Relaxed crystal structures

ScTaO3S (P4/nmm), relaxed in r2SCAN+rVV10:
{"group": "P4/nmm", "origin": 2, "cell": {"a": 3.537, "c": 11.125}, "sites": [["Sc", "2c", 0.25, 0.25, 0.0964], ["Ta", "2c", 0.25, 0.25, 0.6717], ["O", "2a", 0.75, 0.25, 0], ["O", "4f", 0.75, 0.25, 0.2376], ["S", "2c", 0.25, 0.25, 0.4373]]}

ScTaO3S (Pmmm), relaxed in r2SCAN+rVV10:
{"group": "Pmmm", "cell": {"a": 3.235, "b": 3.835, "c": 6.731}, "sites": [["Ta", "1a", 0, 0, 0], ["O", "1e", 0, 0.5, 0], ["O", "2s", 0.5, 0, 0.188], ["Sc", "1d", 0.5, 0, 0.5], ["S", "1g", 0, 0.5, 0.5]]}

ScTaO3S (C2/m), relaxed in r2SCAN+rVV10:
{"group": "C2/m", "cell": {"a": 10.153, "b": 3.648, "c": 9.446, "beta": 116.31}, "sites": [["Ta", "4i", 0.9166, 0, 0.1142], ["O", "4i", 0.108, 0, 0.1187], ["O", "4i", 0.8397, 0, 0.2708], ["O", "4i", 0.3381, 0, 0.0559], ["Sc", "4i", 0.2916, 0, 0.3327], ["S", "4i", 0.5936, 0, 0.3641]]}

ScTaO3S (C2/m), relaxed in r2SCAN+rVV10:
{"group": "C2/m", "cell": {"a": 11.265, "b": 3.5, "c": 8.938, "beta": 114.65}, "sites": [["Ta", "4i", 0.9561, 0, 0.1518], ["O", "4i", 0.1114, 0, 0.0977], ["O", "4i", 0.8761, 0, 0.3114], ["O", "4i", 0.3673, 0, 0.1033], ["Sc", "4i", 0.2864, 0, 0.305], ["S", "4i", 0.6193, 0, 0.3685]]}

ScTaO3S (C2/m), relaxed in r2SCAN+rVV10:
{"group": "C2/m", "cell": {"a": 11.435, "b": 3.522, "c": 8.745, "beta": 113.17}, "sites": [["Sc", "4i", 0.9445, 0, 0.1532], ["O", "4i", 0.112, 0, 0.1074], ["O", "4i", 0.8547, 0, 0.3273], ["O", "4i", 0.3488, 0, 0.1278], ["Ta", "4i", 0.2688, 0, 0.2931], ["S", "4i", 0.6276, 0, 0.3843]]}

ScTaO3S (P-1), relaxed in r2SCAN+rVV10:
{"group": "P-1", "cell": {"a": 5.903, "b": 7.015, "c": 8.872, "alpha": 89.62, "beta": 112.59, "gamma": 72.38}, "sites": [["Ta", "2i", 0.8982, 0.7671, 0.1514], ["Sc", "2i", 0.8978, 0.2762, 0.1495], ["Sc", "2i", 0.553, 0.6096, 0.3061], ["Ta", "2i", 0.5572, 0.1068, 0.2976], ["O", "2i", 0.2043, 0.7056, 0.104], ["O", "2i", 0.2403, 0.1829, 0.1025], ["O", "2i", 0.7497, 0.8193, 0.33], ["O", "2i", 0.7194, 0.3052, 0.317], ["O", "2i", 0.7061, 0.5863, 0.109], ["O", "2i", 0.7155, 0.0566, 0.1188], ["S", "2i", 0.231, 0.4413, 0.3702], ["S", "2i", 0.2594, 0.9392, 0.3845]]}

ScTaO3S (P-1), relaxed in r2SCAN+rVV10:
{"group": "P-1", "cell": {"a": 5.395, "b": 6.251, "c": 5.048, "alpha": 91.77, "beta": 87.65, "gamma": 72.57}, "sites": [["Ta", "2i", 0.966, 0.1672, 0.2668], ["Sc", "2i", 0.5217, 0.7453, 0.1195], ["S", "2i", 0.292, 0.3121, 0.396], ["O", "2i", 0.7346, 0.4025, 0.0929], ["O", "2i", 0.228, 0.0337, 0.9416], ["O", "2i", 0.8121, 0.153, 0.6077]]}

ScTaO3S (Cm), relaxed in r2SCAN+rVV10:
{"group": "Cm", "cell": {"a": 11.37, "b": 3.507, "c": 8.822, "beta": 114.08}, "sites": [["Ta", "2a", 0.9561, 0, 0.1518], ["O", "2a", 0.1076, 0, 0.1008], ["O", "2a", 0.8725, 0, 0.3104], ["O", "2a", 0.3709, 0, 0.1031], ["Sc", "2a", 0.2814, 0, 0.2998], ["S", "2a", 0.6184, 0, 0.376], ["Sc", "2a", 0.0511, 0, 0.8445], ["O", "2a", 0.8843, 0, 0.8959], ["O", "2a", 0.1366, 0, 0.6664], ["O", "2a", 0.6516, 0, 0.8709], ["Ta", "2a", 0.7242, 0, 0.7023], ["S", "2a", 0.3697, 0, 0.6235]]}

ScTaO3S (P2/c), relaxed in r2SCAN+rVV10:
{"group": "P2/a", "cell": {"a": 11.269, "b": 7.005, "c": 8.865, "beta": 113.93}, "sites": [["Ta", "4g", 0.7018, 0.8767, 0.1517], ["Sc", "4g", 0.7002, 0.3723, 0.1517], ["Sc", "4g", 0.0305, 0.8779, 0.3076], ["Ta", "4g", 0.0262, 0.3754, 0.2952], ["O", "4g", 0.8578, 0.868, 0.099], ["O", "4g", 0.8681, 0.3788, 0.1057], ["O", "4g", 0.6247, 0.8624, 0.3296], ["O", "4g", 0.6108, 0.3858, 0.3157], ["O", "4g", 0.1092, 0.8926, 0.114], ["O", "4g", 0.1052, 0.361, 0.1144], ["S", "4g", 0.8702, 0.1232, 0.3704], ["S", "4g", 0.8772, 0.6219, 0.3832]]}

ScTaO3S (P-1), relaxed in r2SCAN+rVV10:
{"group": "P-1", "cell": {"a": 7.229, "b": 7.782, "c": 14.095, "alpha": 87.71, "beta": 87.12, "gamma": 58.38}, "sites": [["Ta", "2i", 0.8177, 0.0609, 0.0887], ["Ta", "2i", 0.8653, 0.5986, 0.1084], ["Sc", "2i", 0.3684, 0.5354, 0.1002], ["Sc", "2i", 0.3086, 0.1289, 0.0908], ["O", "2i", 0.0963, 1.0401, 0.0529], ["O", "2i", 0.6508, 0.9283, 0.0641], ["O", "2i", 0.1896, 0.4198, 0.0271], ["O", "2i", 0.6582, 0.3161, 0.0297], ["O", "2i", 0.5732, 0.6381, 0.1366], ["O", "2i", 0.0258, 0.737, 0.1293], ["O", "2i", 0.4836, 0.2438, 0.1728], ["O", "2i", 0.0122, 0.3449, 0.1675], ["Ta", "2i", 0.4893, 0.734, 0.2751], ["Ta", "2i", 0.5042, 0.2716, 0.3089], ["Sc", "2i", 0.0408, 0.1857, 0.2948], ["Sc", "2i", 0.9978, 0.7716, 0.2894], ["O", "2i", 0.7747, 0.7002, 0.2456], ["O", "2i", 0.3328, 0.5974, 0.2467], ["O", "2i", 0.8747, 0.0712, 0.2248], ["O", "2i", 0.3279, -0.0039, 0.2215], ["S", "2i", 0.1606, 0.409, 0.3796], ["S", "2i", 0.6764, 0.4186, 0.3842], ["S", "2i", 0.1975, 0.8806, 0.4004], ["S", "2i", 0.6385, 0.9791, 0.3946]]}

ScTaO3S (P-1), relaxed in r2SCAN+rVV10:
{"group": "P-1", "cell": {"a": 6.779, "b": 7.002, "c": 15.638, "alpha": 97.84, "beta": 101.81, "gamma": 62.9}, "sites": [["Sc", "2i", 0.1144, 0.8679, 0.0976], ["Sc", "2i", 0.6667, 0.7883, 0.1069], ["Ta", "2i", 0.1557, 0.331, 0.118], ["Ta", "2i", 0.6254, 0.3219, 0.0829], ["O", "2i", 0.3486, 0.2483, 0.029], ["O", "2i", 0.0143, 0.626, 0.0984], ["O", "2i", 0.4105, 0.6643, 0.0457], ["O", "2i", 0.9864, 0.1803, 0.0463], ["O", "2i", 0.4169, 0.423, 0.1676], ["O", "2i", 0.7667, 0.0326, 0.1087], ["O", "2i", 0.3632, 0.9934, 0.1536], ["O", "2i", 0.7982, 0.4727, 0.1528], ["Sc", "2i", 0.9002, 0.4911, 0.2988], ["Sc", "2i", 0.4368, 0.4467, 0.302], ["Ta", "2i", 0.9492, 0.9966, 0.3262], ["Ta", "2i", 0.4267, 0.9734, 0.288], ["O", "2i", 0.1654, 0.884, 0.242], ["O", "2i", 0.7688, 0.2681, 0.2728], ["O", "2i", 0.2066, 0.3076, 0.2493], ["O", "2i", 0.7314, 0.837, 0.2522], ["S", "2i", 0.1553, 0.1547, 0.4135], ["S", "2i", 0.5899, 0.688, 0.3859], ["S", "2i", 0.1253, 0.663, 0.4012], ["S", "2i", 0.6098, 0.1428, 0.4026]]}

ScTaO3S (P-1), relaxed in r2SCAN+rVV10:
{"group": "P-1", "cell": {"a": 7.067, "b": 7.724, "c": 14.299, "alpha": 89.15, "beta": 87.44, "gamma": 58.93}, "sites": [["Sc", "2i", 0.8176, 0.062, 0.0867], ["Sc", "2i", 0.8675, 0.5988, 0.1055], ["Ta", "2i", 0.3795, 0.5379, 0.1058], ["Ta", "2i", 0.3075, 0.1297, 0.0931], ["O", "2i", 0.1187, 1.0449, 0.0541], ["O", "2i", 0.6265, 0.9239, 0.0648], ["O", "2i", 0.1984, 0.4007, 0.0386], ["O", "2i", 0.652, 0.3362, 0.0198], ["O", "2i", 0.5669, 0.6242, 0.1443], ["O", "2i", 0.0555, 0.7456, 0.1259], ["O", "2i", 0.486, 0.2603, 0.1596], ["O", "2i", 0.0253, 0.3242, 0.1779], ["Sc", "2i", 0.519, 0.7377, 0.2882], ["Sc", "2i", 0.5338, 0.2481, 0.3027], ["Ta", "2i", 0.0554, 0.2093, 0.3038], ["Ta", "2i", 0.9944, 0.7928, 0.2818], ["O", "2i", 0.8204, 0.6886, 0.241], ["O", "2i", 0.3115, 0.5905, 0.2545], ["O", "2i", 0.8762, 0.0632, 0.2345], ["O", "2i", 0.3422, 0.0132, 0.2225], ["S", "2i", 0.1695, 0.381, 0.3908], ["S", "2i", 0.7042, 0.4067, 0.3847], ["S", "2i", 0.1677, 0.9125, 0.3987], ["S", "2i", 0.6848, 0.9281, 0.3973]]}

ScTaO3S (P-1), relaxed in r2SCAN+rVV10:
{"group": "P-1", "cell": {"a": 6.999, "b": 6.401, "c": 14.464, "alpha": 90.23, "beta": 89.48, "gamma": 90.15}, "sites": [["Ta", "2i", 0.8808, 0.9385, 0.1019], ["Ta", "2i", 0.6224, 0.4041, 0.1014], ["Sc", "2i", 0.3803, 0.9175, 0.1028], ["Sc", "2i", 0.1263, 0.4123, 0.0941], ["O", "2i", 0.0994, 0.7679, 0.1303], ["O", "2i", 0.6542, 0.8014, 0.1394], ["O", "2i", 0.8856, 0.2142, 0.1536], ["O", "2i", 0.8632, 0.8895, 0.9681], ["O", "2i", 0.3991, 0.5522, 0.0733], ["O", "2i", 0.85, 0.5161, 0.0501], ["O", "2i", 0.6094, 0.1361, 0.0436], ["O", "2i", 0.6341, 0.4424, 0.2362], ["Ta", "2i", 0.3771, 0.2778, 0.3061], ["Ta", "2i", 0.1182, 0.7427, 0.2868], ["Sc", "2i", 0.8836, 0.2689, 0.2978], ["Sc", "2i", 0.634, 0.7558, 0.2916], ["O", "2i", 0.3707, 0.2114, 0.174], ["O", "2i", 0.8959, 0.9083, 0.254], ["O", "2i", 0.3642, 0.8352, 0.2428], ["O", "2i", 0.1247, 0.4523, 0.243], ["S", "2i", 0.6122, 0.1027, 0.3893], ["S", "2i", 0.1458, 0.0847, 0.3897], ["S", "2i", 0.3668, 0.5773, 0.4004], ["S", "2i", 0.8871, 0.5964, 0.3994]]}

ScTaO3S (P-1), relaxed in r2SCAN+rVV10:
{"group": "P-1", "cell": {"a": 5.907, "b": 7.013, "c": 9.546, "alpha": 68.15, "beta": 104.2, "gamma": 72.48}, "sites": [["Ta", "2i", 0.9017, 0.9415, 0.1506], ["Sc", "2i", 0.9004, 0.4491, 0.1526], ["Sc", "2i", 0.5615, 0.7041, 0.3084], ["Ta", "2i", 0.5514, 0.2101, 0.2944], ["O", "2i", 0.215, 0.903, 0.0995], ["O", "2i", 0.236, 0.3795, 0.1053], ["O", "2i", 0.7506, 0.9071, 0.3291], ["O", "2i", 0.719, 0.3959, 0.3161], ["O", "2i", 0.7134, 0.7779, 0.1152], ["O", "2i", 0.7143, 0.2484, 0.1136], ["S", "2i", 0.2328, 0.5096, 0.3697], ["S", "2i", 0.261, 0.9945, 0.3842]]}

ScTaO3S (P21/c), relaxed in r2SCAN+rVV10:
{"group": "P2_1/c", "cell": {"a": 12.813, "b": 4.934, "c": 5.083, "beta": 115.77}, "sites": [["Sc", "4e", 0.1591, 0.0097, 0.4132], ["Ta", "4e", 0.3761, 0.0204, 0.1919], ["O", "4e", 0.2842, 0.2043, 0.7923], ["O", "4e", 0.3138, 0.7039, 0.9247], ["O", "4e", 0.4782, 0.1907, 0.6251], ["S", "4e", 0.0841, 0.5125, 0.3395]]}
